Relaxed point defects in Ba3ZrPtSe3S3 (Cc)

Each is one defect in a periodic cell, named by the atoms that it adds and removes. Nearby atoms may have rearranged, and its site needn't be the most stable one. Unless it was free, the lattice is the bulk crystal's, which may come from another functional.

K in place of one Ba atom (Ba17KPt6S18Se18Zr6, charge -1), relaxed in r2SCAN:
66
Lattice="0 12.3595 0 6.8637 6.1798 -8.5448 -10.948 0 -8.466" pbc="T T T"
Pt -3.659 15.987 -15.661
Ba -4.292 7.771 -14.791
S -1.284 8.269 -14.72
Ba -2.213 11.611 -13.877
S -2.901 17.375 -13.892
Se -5.109 10.358 -12.954
Se 0.833 16.504 -13
Zr -1.766 15.472 -12.657
S -3.785 14.066 -12.356
Se -0.088 13.37 -11.972
Se -6.053 7.231 -11.888
K -0.903 6.956 -11.806
Ba -6.814 13.144 -11.788
Pt 1.833 14.851 -11.417
Pt -4.121 8.707 -11.335
Se -7.991 3.914 -11.056
Se -2.096 10.105 -11.044
Ba -4.754 4.569 -10.604
Ba 1.14 10.694 -10.629
S 4.191 10.283 -10.46
S -7.68 10.266 -10.382
S -1.757 16.351 -10.393
Ba 3.219 6.914 -9.652
S -9.269 1.111 -9.619
Ba -8.635 6.902 -9.599
Ba -2.658 13.122 -9.627
S 2.574 13.456 -9.62
S -3.406 7.299 -9.54
Se 6.279 14.328 -8.797
Se -5.571 1.994 -8.727
Se 0.368 8.206 -8.694
Zr -8.211 3.064 -8.388
Zr -2.285 9.268 -8.439
Zr 3.672 15.423 -8.45
S -10.226 4.438 -8.051
S 1.659 4.43 -8.089
S -4.278 10.658 -8.038
Se -6.512 5.118 -7.663
Se -0.561 11.316 -7.655
Se 5.363 17.491 -7.715
Ba -1.375 5.42 -7.596
Ba 4.562 11.573 -7.588
Ba -7.308 11.587 -7.477
Pt -4.566 3.653 -7.134
Pt 1.377 9.851 -7.111
Se -2.52 2.285 -6.81
Se -8.483 8.439 -6.794
Se 3.421 8.462 -6.824
Ba -5.231 7.796 -6.39
Ba 0.708 13.986 -6.363
S -2.211 8.307 -6.166
S 3.749 14.459 -6.2
S -3.801 5.071 -5.374
Ba 2.786 5.467 -5.39
Ba -3.143 11.638 -5.35
S 2.144 11.275 -5.342
Se -0.097 4.204 -4.487
Zr -2.727 3.104 -4.158
Zr 3.216 9.303 -4.169
S -4.707 1.735 -3.818
S 1.194 7.94 -3.836
Se -1.019 13.421 -3.416
Ba -1.85 6.973 -3.317
Pt 0.92 2.537 -2.904
Se -3.012 10.085 -2.543
Ba 0.236 10.745 -2.09

K in place of one Ba atom (Ba17KPt6S18Se18Zr6, charge +1), loosely relaxed in r2SCAN:
66
Lattice="0 12.3595 0 6.8637 6.1798 -8.5448 -10.948 0 -8.466" pbc="T T T"
Pt -3.621 15.977 -15.64
Ba -4.328 7.809 -14.866
S -1.315 8.354 -14.754
Ba -2.15 11.462 -13.88
S -2.924 17.442 -13.908
Se -5.094 10.355 -12.927
Zr -2.015 15.352 -12.942
S -3.93 14.13 -12.239
Se 0.467 16.595 -12.225
Se -6.034 7.209 -11.934
K -0.95 7.261 -11.858
Se -0.22 13.377 -11.89
Ba -6.928 13.122 -11.812
Pt -4.139 8.692 -11.304
Pt 1.747 14.806 -11.261
Se -7.966 3.927 -11.089
Se -2.172 10.136 -10.947
S -1.295 16.608 -10.788
Ba -4.725 4.611 -10.606
Ba 1.134 10.709 -10.598
S 4.18 10.222 -10.482
S -7.698 10.232 -10.393
Ba -8.579 6.907 -9.656
Ba 3.205 6.904 -9.69
S -9.302 1.108 -9.595
Ba -2.798 12.984 -9.576
S 2.663 13.365 -9.621
S -3.387 7.266 -9.518
Se 6.334 14.342 -8.795
Se -5.593 2.02 -8.746
Se 0.346 8.202 -8.703
Zr -8.234 3.11 -8.465
Zr 3.714 15.401 -8.452
Zr -2.309 9.218 -8.367
S 1.691 4.402 -8.115
S -10.217 4.499 -8.087
S -4.371 10.555 -7.813
Se 5.415 17.454 -7.751
Se -6.482 5.141 -7.688
Se -0.585 11.301 -7.653
Ba 4.571 11.55 -7.591
Ba -7.373 11.68 -7.584
Ba -1.29 5.47 -7.539
Pt -4.531 3.674 -7.188
Pt 1.355 9.835 -7.112
Se -2.469 2.327 -6.904
Se 3.41 8.462 -6.854
Se -8.403 8.428 -6.839
Ba 0.727 13.982 -6.406
Ba -5.208 7.725 -6.229
S 3.769 14.436 -6.218
S -2.186 8.27 -6.102
S -3.766 5.054 -5.399
Ba 2.819 5.454 -5.421
S 2.13 11.258 -5.352
Ba -2.994 11.669 -5.328
Se -0.073 4.183 -4.498
Zr -2.71 3.089 -4.18
Zr 3.225 9.29 -4.201
S -4.674 1.672 -3.906
S 1.212 7.918 -3.872
Se -0.982 13.427 -3.437
Ba -1.758 6.9 -3.279
Pt 0.936 2.54 -2.898
Se -3.058 10.023 -2.571
Ba 0.232 10.715 -2.168

K in place of one Ba atom (Ba17KPt6S18Se18Zr6, charge +3), loosely relaxed in r2SCAN:
66
Lattice="0 12.3595 0 6.8637 6.1798 -8.5448 -10.948 0 -8.466" pbc="T T T"
Pt -3.725 15.96 -15.55
Ba -4.283 7.695 -14.942
S -1.247 8.3 -14.688
Ba -2.163 11.662 -13.952
S -2.88 17.432 -13.879
Se -5.058 10.388 -13.065
Se 0.889 16.567 -12.981
Zr -1.753 15.477 -12.732
Zr -7.576 9.375 -12.616
S -3.743 14.101 -12.375
S 2.04 7.94 -12.219
Se -0.043 13.417 -12.052
Se -6.089 7.28 -11.909
Ba -0.99 6.953 -11.845
Ba -6.623 13.087 -11.582
Pt -4.126 8.744 -11.417
Pt 1.829 14.879 -11.388
Se -8.02 3.807 -11.122
Se -2.068 10.095 -11.145
Ba -4.771 4.577 -10.711
Ba 1.139 10.733 -10.736
S -1.735 4.072 -10.465
S -7.648 10.327 -10.402
S 2.634 13.307 -9.767
Ba -2.521 13.167 -9.681
Ba -8.69 6.927 -9.631
S -3.372 7.346 -9.637
Ba 3.098 6.779 -9.515
S -9.199 13.399 -9.472
Se -5.469 2.035 -8.713
Se 0.364 8.226 -8.669
Se 6.122 14.319 -8.613
Zr 3.479 15.289 -8.568
Zr -2.264 9.365 -8.512
Zr -8.075 3.066 -8.384
S -10.075 4.451 -8.116
S -4.227 10.753 -8.121
S 1.55 4.233 -7.8
Ba 4.805 11.337 -7.809
Se -0.488 11.381 -7.792
Se -6.429 5.151 -7.73
Ba -1.498 5.442 -7.677
Ba -7.226 11.613 -7.463
Pt 1.488 9.977 -7.293
Se 5.091 17.187 -7.332
Pt -4.549 3.668 -7.076
Se -8.456 8.518 -6.865
Se 3.448 8.496 -6.864
Se -2.505 2.268 -6.843
Ba -5.245 7.87 -6.476
S -2.229 8.366 -6.248
S 3.392 13.307 -6.074
K 0.481 14.028 -6.113
S 2.258 11.484 -5.644
Ba -2.997 11.521 -5.384
S -3.852 5.114 -5.322
Ba 2.593 5.68 -5.301
Zr -2.93 2.992 -4.413
S 1.166 8.243 -3.894
Se -0.373 4.168 -3.797
Ba -1.869 7.292 -3.448
Se -1.197 1.056 -3.164
Pt 0.837 2.44 -2.667
S -2.12 4.392 -2.365
Se -3.088 10.161 -2.407
Ba 0.231 10.775 -1.85

K in place of one Ba atom (Ba17KPt6S18Se18Zr6, charge +2, atomic moments summing to 0.7 μB), loosely relaxed in r2SCAN:
66
Lattice="0 12.3595 0 6.8637 6.1798 -8.5448 -10.948 0 -8.466" pbc="T T T"
Pt -3.713 15.984 -15.59
Ba -4.302 7.721 -14.833
S -1.271 8.272 -14.675
Ba -2.206 11.671 -13.9
S -2.89 17.423 -13.877
Se -5.104 10.392 -13.006
Se 0.878 16.577 -13.046
Zr -1.747 15.494 -12.701
Zr -7.572 9.293 -12.505
S -3.737 14.108 -12.326
Se -0.026 13.453 -12.025
Ba -0.905 6.976 -11.798
Se -6.082 7.205 -11.842
Ba -6.57 13.037 -11.452
Pt -4.144 8.725 -11.395
Pt 1.853 14.942 -11.425
Se -7.951 3.83 -11.08
Se -2.096 10.083 -11.125
Ba 1.143 10.74 -10.725
Ba -4.724 4.557 -10.588
S 4.191 10.283 -10.566
S -1.684 4.105 -10.454
S -7.659 10.291 -10.297
S 2.572 13.44 -9.705
S -9.304 1.153 -9.573
Ba -8.74 6.878 -9.577
Ba 3.295 7.044 -9.619
S -3.357 7.337 -9.622
Ba -2.514 13.172 -9.641
Zr 3.547 15.508 -8.81
Se 0.386 8.191 -8.749
Se -5.484 2.011 -8.636
Se 6.071 14.343 -8.612
Zr -2.227 9.332 -8.457
Zr -8.104 3.085 -8.346
S -10.142 4.415 -8.061
S -4.236 10.703 -8.146
S 1.661 4.423 -7.979
Se -0.493 11.349 -7.798
Ba 4.683 11.344 -7.753
Se -6.496 5.163 -7.671
Ba -1.399 5.46 -7.623
Se 5.183 17.31 -7.49
Ba -7.255 11.595 -7.424
Pt 1.418 9.883 -7.21
Pt -4.551 3.717 -7.083
Se -2.498 2.378 -6.84
Se -8.485 8.483 -6.824
Se 3.398 8.455 -6.753
Ba -5.218 7.86 -6.478
K 0.542 14.102 -6.521
S -2.194 8.356 -6.206
S 3.2 13.044 -5.796
Ba -3.052 11.7 -5.481
S 2.05 11.257 -5.418
S -3.808 5.149 -5.342
Ba 2.645 5.595 -5.321
Zr -2.798 3.083 -4.258
Se -0.135 4.16 -4.301
S -4.764 1.725 -3.832
S 1.168 8.168 -3.811
Ba -1.891 7.019 -3.386
Se -1.054 13.412 -3.395
Pt 0.931 2.475 -2.912
Se -3.032 10.248 -2.622
Ba 0.248 10.77 -1.969
